Relaxed structures from a DFT study of adsorbed atomic C on the (110) surface of Mo (Im-3m); unreconstructed, with the step along [1-11], on the vicinal (5 4 -1) surface with terraces 11.5 Å wide, one C per 8.1 Å of step

They can include metastable forms, forms that only their symmetry keeps from distorting, and reference structures, such as a clean host or a free molecule. Many lattices were held, and may come from another functional.

A slab (23 Mo atoms), relaxed in PBEsol with the first 11 atoms held:
23
Lattice="2.7089 0 0 0 11.7039 0 0 0 24.6" pbc="T T F"
Mo 0.903 7.524 5.491
Mo 1.806 10.032 5.973
Mo 0 0.836 6.456
Mo 0.903 3.344 6.939
Mo 1.806 5.852 7.421
Mo 0 8.36 7.904
Mo 0.903 10.868 8.387
Mo 1.806 1.672 8.869
Mo 0 4.18 9.352
Mo 0.903 6.688 9.835
Mo 1.806 9.196 10.317
Mo 2.708 0.005 10.796
Mo 0.882 2.526 11.263
Mo 1.768 5.048 11.788
Mo 2.675 7.544 12.272
Mo 0.894 10.036 12.732
Mo 1.803 0.839 13.212
Mo 2.674 3.359 13.692
Mo 0.904 5.882 14.222
Mo 1.827 8.378 14.576
Mo 2.697 10.893 15.053
Mo 0.92 1.668 15.512
Mo 1.81 4.107 15.918

A slab (1 C and 69 Mo atoms), relaxed in PBEsol with the first 33 atoms held:
70
Lattice="8.1268 0 0 0 11.7039 0 0 0 24.6" pbc="T T F"
Mo 0.903 7.524 5.491
Mo 3.612 7.524 5.491
Mo 6.321 7.524 5.491
Mo 1.806 10.032 5.973
Mo 4.515 10.032 5.973
Mo 7.224 10.032 5.973
Mo 0 0.836 6.456
Mo 2.709 0.836 6.456
Mo 5.418 0.836 6.456
Mo 0.903 3.344 6.939
Mo 3.612 3.344 6.939
Mo 6.321 3.344 6.939
Mo 1.806 5.852 7.421
Mo 4.515 5.852 7.421
Mo 7.224 5.852 7.421
Mo 0 8.36 7.904
Mo 2.709 8.36 7.904
Mo 5.418 8.36 7.904
Mo 0.903 10.868 8.387
Mo 3.612 10.868 8.387
Mo 6.321 10.868 8.387
Mo 1.806 1.672 8.869
Mo 4.515 1.672 8.869
Mo 7.224 1.672 8.869
Mo 0 4.18 9.352
Mo 2.709 4.18 9.352
Mo 5.418 4.18 9.352
Mo 0.903 6.688 9.835
Mo 3.612 6.688 9.835
Mo 6.321 6.688 9.835
Mo 1.806 9.196 10.317
Mo 4.515 9.196 10.317
Mo 7.224 9.196 10.317
Mo 2.706 0.011 10.805
Mo 5.416 0.007 10.797
Mo 8.119 0.004 10.791
Mo 0.882 2.523 11.263
Mo 3.59 2.534 11.268
Mo 6.302 2.525 11.264
Mo 1.77 5.049 11.798
Mo 4.475 5.047 11.781
Mo 7.186 5.048 11.783
Mo 2.666 7.542 12.273
Mo 5.385 7.541 12.268
Mo 8.092 7.544 12.269
Mo 0.887 10.037 12.73
Mo 3.602 10.032 12.737
Mo 6.308 10.039 12.735
Mo 1.811 0.815 13.178
Mo 4.522 0.844 13.223
Mo 7.223 0.834 13.226
Mo 2.693 3.348 13.693
Mo 8.107 3.347 13.675
Mo 5.386 3.361 13.688
Mo 3.596 5.877 14.233
Mo 6.293 5.92 14.191
Mo 0.891 5.875 14.253
Mo 1.821 8.367 14.586
Mo 4.525 8.379 14.577
Mo 7.241 8.38 14.583
Mo 2.683 10.891 15.033
Mo 5.414 10.898 15.066
Mo 8.101 10.857 15.065
Mo 3.632 1.694 15.497
Mo 6.311 1.64 15.557
Mo 0.902 1.654 15.557
Mo 7.194 4.096 15.912
Mo 1.941 4.147 16.002
Mo 4.546 4.14 15.957
C 0.427 3.04 16.903

A slab (1 C and 69 Mo atoms), relaxed in PBEsol with the first 33 atoms held:
70
Lattice="8.1268 0 0 0 11.7039 0 0 0 24.6" pbc="T T F"
Mo 0.903 7.524 5.491
Mo 3.612 7.524 5.491
Mo 6.321 7.524 5.491
Mo 1.806 10.032 5.973
Mo 4.515 10.032 5.973
Mo 7.224 10.032 5.973
Mo 0 0.836 6.456
Mo 2.709 0.836 6.456
Mo 5.418 0.836 6.456
Mo 0.903 3.344 6.939
Mo 3.612 3.344 6.939
Mo 6.321 3.344 6.939
Mo 1.806 5.852 7.421
Mo 4.515 5.852 7.421
Mo 7.224 5.852 7.421
Mo 0 8.36 7.904
Mo 2.709 8.36 7.904
Mo 5.418 8.36 7.904
Mo 0.903 10.868 8.387
Mo 3.612 10.868 8.387
Mo 6.321 10.868 8.387
Mo 1.806 1.672 8.869
Mo 4.515 1.672 8.869
Mo 7.224 1.672 8.869
Mo 0 4.18 9.352
Mo 2.709 4.18 9.352
Mo 5.418 4.18 9.352
Mo 0.903 6.688 9.835
Mo 3.612 6.688 9.835
Mo 6.321 6.688 9.835
Mo 1.806 9.196 10.317
Mo 4.515 9.196 10.317
Mo 7.224 9.196 10.317
Mo 2.709 0.003 10.803
Mo 5.41 11.701 10.8
Mo 8.126 11.701 10.802
Mo 0.888 2.516 11.271
Mo 3.59 2.523 11.269
Mo 6.305 2.515 11.266
Mo 1.778 5.04 11.775
Mo 4.489 5.04 11.768
Mo 7.179 5.034 11.775
Mo 2.664 7.542 12.277
Mo 5.379 7.543 12.259
Mo 8.095 7.567 12.268
Mo 0.894 10.049 12.727
Mo 6.308 10.033 12.743
Mo 3.583 10.02 12.766
Mo 1.807 0.834 13.229
Mo 4.507 0.835 13.218
Mo 7.217 0.823 13.216
Mo 5.393 3.343 13.69
Mo 8.106 3.327 13.708
Mo 2.683 3.372 13.704
Mo 0.788 5.858 14.135
Mo 3.642 5.885 14.211
Mo 6.309 5.879 14.21
Mo 4.567 8.4 14.583
Mo 7.231 8.385 14.57
Mo 1.839 8.248 14.721
Mo 0.025 10.88 15.063
Mo 2.715 10.874 15.062
Mo 5.419 10.899 15.067
Mo 6.316 1.65 15.516
Mo 0.915 1.65 15.513
Mo 3.619 1.701 15.536
C 2.189 6.406 15.654
Mo 4.572 4.083 15.938
Mo 7.232 4.081 15.912
Mo 1.865 4.366 15.944

A slab (1 C and 69 Mo atoms), relaxed in PBEsol with the first 33 atoms held:
70
Lattice="8.1268 0 0 0 11.7039 0 0 0 24.6" pbc="T T F"
Mo 0.903 7.524 5.491
Mo 3.612 7.524 5.491
Mo 6.321 7.524 5.491
Mo 1.806 10.032 5.973
Mo 4.515 10.032 5.973
Mo 7.224 10.032 5.973
Mo 0 0.836 6.456
Mo 2.709 0.836 6.456
Mo 5.418 0.836 6.456
Mo 0.903 3.344 6.939
Mo 3.612 3.344 6.939
Mo 6.321 3.344 6.939
Mo 1.806 5.852 7.421
Mo 4.515 5.852 7.421
Mo 7.224 5.852 7.421
Mo 0 8.36 7.904
Mo 2.709 8.36 7.904
Mo 5.418 8.36 7.904
Mo 0.903 10.868 8.387
Mo 3.612 10.868 8.387
Mo 6.321 10.868 8.387
Mo 1.806 1.672 8.869
Mo 4.515 1.672 8.869
Mo 7.224 1.672 8.869
Mo 0 4.18 9.352
Mo 2.709 4.18 9.352
Mo 5.418 4.18 9.352
Mo 0.903 6.688 9.835
Mo 3.612 6.688 9.835
Mo 6.321 6.688 9.835
Mo 1.806 9.196 10.317
Mo 4.515 9.196 10.317
Mo 7.224 9.196 10.317
Mo 0.006 0.008 10.8
Mo 2.707 0.008 10.8
Mo 5.425 0.001 10.786
Mo 0.888 2.528 11.288
Mo 3.584 2.527 11.282
Mo 6.308 2.524 11.275
Mo 1.773 5.037 11.769
Mo 4.472 5.035 11.804
Mo 7.171 5.038 11.774
Mo 8.077 7.555 12.237
Mo 2.667 7.538 12.266
Mo 5.372 7.538 12.267
Mo 0.894 10.038 12.731
Mo 3.606 10.027 12.732
Mo 6.318 10.037 12.729
Mo 1.82 0.832 13.234
Mo 4.535 0.819 13.184
Mo 7.242 0.836 13.228
Mo 5.381 3.333 13.705
Mo 8.101 3.377 13.721
Mo 2.675 3.377 13.76
Mo 0.853 5.916 14.128
Mo 3.599 5.878 14.245
Mo 6.285 5.85 14.241
Mo 1.823 8.353 14.59
Mo 4.538 8.351 14.584
Mo 7.239 8.353 14.564
Mo 2.693 10.809 15.045
Mo 5.471 10.833 15.054
Mo 0.006 10.878 15.076
Mo 3.774 1.427 15.532
Mo 6.4 1.65 15.528
Mo 0.967 1.723 15.522
Mo 4.44 4.066 15.919
Mo 7.185 4.127 15.95
C 2.604 2.97 16.073
Mo 1.592 4.646 16.084

A slab (1 C and 69 Mo atoms), relaxed in PBEsol with the first 33 atoms held:
70
Lattice="8.1268 0 0 0 11.7039 0 0 0 24.6" pbc="T T F"
Mo 0.903 7.524 5.491
Mo 3.612 7.524 5.491
Mo 6.321 7.524 5.491
Mo 1.806 10.032 5.973
Mo 4.515 10.032 5.973
Mo 7.224 10.032 5.973
Mo 0 0.836 6.456
Mo 2.709 0.836 6.456
Mo 5.418 0.836 6.456
Mo 0.903 3.344 6.939
Mo 3.612 3.344 6.939
Mo 6.321 3.344 6.939
Mo 1.806 5.852 7.421
Mo 4.515 5.852 7.421
Mo 7.224 5.852 7.421
Mo 0 8.36 7.904
Mo 2.709 8.36 7.904
Mo 5.418 8.36 7.904
Mo 0.903 10.868 8.387
Mo 3.612 10.868 8.387
Mo 6.321 10.868 8.387
Mo 1.806 1.672 8.869
Mo 4.515 1.672 8.869
Mo 7.224 1.672 8.869
Mo 0 4.18 9.352
Mo 2.709 4.18 9.352
Mo 5.418 4.18 9.352
Mo 0.903 6.688 9.835
Mo 3.612 6.688 9.835
Mo 6.321 6.688 9.835
Mo 1.806 9.196 10.317
Mo 4.515 9.196 10.317
Mo 7.224 9.196 10.317
Mo 2.699 11.697 10.816
Mo 5.401 11.7 10.798
Mo 8.123 11.698 10.802
Mo 6.287 2.531 11.245
Mo 0.877 2.518 11.259
Mo 3.58 2.517 11.257
Mo 1.772 5.031 11.767
Mo 4.489 5.045 11.775
Mo 7.183 5.047 11.772
Mo 2.704 7.524 12.233
Mo 8.114 7.545 12.282
Mo 5.41 7.55 12.272
Mo 0.889 10.03 12.766
Mo 3.588 10.013 12.756
Mo 6.311 10.06 12.759
Mo 1.761 0.839 13.24
Mo 4.471 0.839 13.226
Mo 7.168 0.881 13.178
Mo 2.669 3.355 13.681
Mo 5.367 3.356 13.676
Mo 8.071 3.362 13.686
Mo 0.898 5.823 14.172
Mo 3.666 5.834 14.195
Mo 6.332 5.88 14.221
Mo 2.032 8.108 14.6
Mo 4.618 8.361 14.597
Mo 7.304 8.425 14.595
Mo 2.593 10.876 15.062
Mo 5.283 10.925 15.1
Mo 7.859 11.17 15.164
C 0.888 9.582 15.251
Mo 3.591 1.696 15.55
Mo 6.258 1.739 15.541
Mo 0.93 1.769 15.541
Mo 4.499 4.133 15.925
Mo 7.186 4.125 15.923
Mo 1.806 4.175 15.914
